Relaxed structures from a DFT study of the aqueous cleavage of the Nb-O bond of NbO(OH)2-ONbO(OH)2 (a cluster model of Nb2O5) by H3PO4; 3 further explicit waters

They can include metastable forms and fragments. Learned potentials proposed many of the starting structures.

The reactants' complex (13 H, 2 Nb, 14 O and 1 P atoms, singlet), relaxed in B3LYP-D4 in a continuum of water:
30
pbc="F F F"
O 1.052 1.863 1.409
Nb 0.749 0.652 2.636
O 1.917 0.893 4.132
O -1.033 0.832 3.208
O 1.022 -1.071 1.827
Nb 1.233 -2.32 0.392
O 2.623 -1.875 -0.548
O 1.445 -4.093 1.073
O -0.321 -2.21 -0.73
O 0.066 1.461 -0.974
P -1.486 1.173 -1.002
O -1.757 0.768 -2.489
O -2.335 2.31 -0.576
O -1.764 -0.063 -0.067
O 2.015 0.064 -2.551
O -0.231 -1.218 -3.229
O -2.837 2.402 2.114
H 2.652 1.528 4.164
H -1.725 1.442 2.795
H 2.226 -4.654 0.93
H -0.28 -1.993 -1.702
H 0.458 1.656 -0.063
H -1.209 -0.008 -2.848
H -2.729 3.32 2.409
H 1.445 0.66 -2.025
H 2.354 -0.576 -1.89
H -0.303 -1.662 -4.088
H 0.677 -0.808 -3.173
H -2.676 2.422 1.138
H -1.248 -0.896 -0.272

The products' complex (13 H, 2 Nb, 14 O and 1 P atoms, singlet), relaxed in B3LYP-D4 in a continuum of water:
30
pbc="F F F"
O -1.216 -1.666 -1.512
Nb -2.294 -1.752 -0.126
O -2.818 0.003 0.335
O -3.859 -2.791 -0.508
O -1.368 -2.546 1.329
Nb 1.84 -0.535 0.955
O 3.473 -0.38 0.433
O 1.351 -2.329 1.503
O 1.91 0.31 2.713
O 0.602 1.891 -1.928
P 0.018 2 -0.477
O -1.472 2.12 -0.457
O 0.476 0.77 0.353
O 0.774 3.249 0.093
O 1.42 -1.377 -1.116
O 1.255 3.009 2.614
O -0.673 0.226 -3.434
H -2.327 0.828 0.033
H -4.038 -3.193 -1.374
H 1.882 -3.112 1.282
H 2.754 0.359 3.191
H 0.087 1.26 -2.545
H -0.379 -2.555 1.412
H -1.493 0.604 -3.788
H 1.75 -0.82 -1.84
H 0.454 -1.522 -1.302
H 0.467 3.179 3.154
H 1.436 2.042 2.712
H -0.959 -0.478 -2.805
H 0.948 3.204 1.102

An intermediate (13 H, 2 Nb, 14 O and 1 P atoms, singlet), relaxed in B3LYP-D4 in a continuum of water:
30
pbc="F F F"
O -4.614 -0.014 0.119
Nb -2.862 -0.119 0.866
O -2.783 0.501 2.702
O -2.275 -1.768 0.905
O -1.672 0.882 -0.174
Nb 0.075 1.443 -0.88
O 0.379 2.883 0.035
O -0.567 2.247 -2.522
O 2.009 1.362 -1.912
O 2.61 -1.912 0.322
P 1.282 -1.37 0.725
O 1.066 -1.464 2.275
O 0.157 -2.264 0.04
O 1.034 0.095 0.318
O 3.748 -0.536 -1.671
O -0.138 0.436 3.507
O -0.243 -0.582 -2.231
H -3.179 1.355 2.95
H -0.776 -2.115 0.39
H -0.778 1.705 -3.299
H 2.029 1.651 -2.838
H 3.401 -1.084 -0.917
H 0.563 -0.696 2.73
H -0.16 -1.377 -1.667
H -5.163 -0.767 -0.158
H 4.602 -0.189 -1.371
H 0.24 1.29 3.246
H -1.09 0.489 3.254
H 0.411 -0.699 -2.938
H 2.695 0.617 -1.806

An intermediate (13 H, 2 Nb, 14 O and 1 P atoms, singlet), relaxed in B3LYP-D4 in a continuum of water:
30
pbc="F F F"
O -1.816 -2.009 1.623
Nb -0.781 -2.601 0.344
O -1.25 -1.776 -1.307
O -0.84 -4.509 0.194
O 0.979 -1.937 0.681
Nb 2.211 -0.508 0.212
O 2.744 0.097 1.739
O 2.849 1.179 -1.015
O 3.773 -1.511 -0.287
O -1.564 0.827 -1.466
P -0.404 1.64 -0.971
O 0.656 2.075 -1.943
O -0.915 2.931 -0.203
O 0.377 0.782 0.176
O 1.433 -1.023 -2.001
O -0.994 0.537 2.231
O -2.908 2.413 1.509
H -1.479 -0.794 -1.377
H -3.187 3.132 2.099
H 3.369 1.857 -0.552
H 3.789 -1.97 -1.144
H -1.329 -5.115 0.775
H 2.056 1.648 -1.464
H -1.703 2.784 0.392
H 1.485 -0.344 -2.692
H 0.502 -1.334 -2.004
H -1.387 -0.364 2.146
H -1.74 1.167 2.105
H -3.727 2.063 1.12
H -0.201 0.663 1.078

An intermediate (13 H, 2 Nb, 14 O and 1 P atoms, singlet), relaxed in B3LYP-D4 in a continuum of water:
30
pbc="F F F"
O -2.481 -1.462 1.797
Nb -1.837 -1.208 0.21
O -0.003 -2.411 0.483
O -2.535 -2.769 -0.696
O -0.47 0.299 0.796
Nb 0.198 1.977 -0.145
O -0.189 2.077 -1.82
O 0.712 3.664 0.579
O -1.897 2.495 0.433
O 1.975 -0.801 -1.873
P 2.538 -0.324 -0.568
O 4.103 -0.066 -0.807
O 1.964 1.104 -0.196
O 2.346 -1.252 0.617
O -0.712 -0.883 -1.889
O 1.123 -0.208 2.791
O -3.038 0.203 -0.444
H 0.912 -1.982 0.539
H -2.266 -2.966 -1.608
H 0.71 4.489 0.065
H -2.505 1.753 0.161
H -0.895 0 -2.253
H 4.601 0.154 -0.002
H 0.042 0.103 1.649
H 0.286 -0.926 -1.878
H 0.082 -3.187 -0.093
H 1.725 -0.631 2.128
H 0.839 -0.926 3.377
H -3.076 0.374 -1.399
H -2.256 3.311 0.048
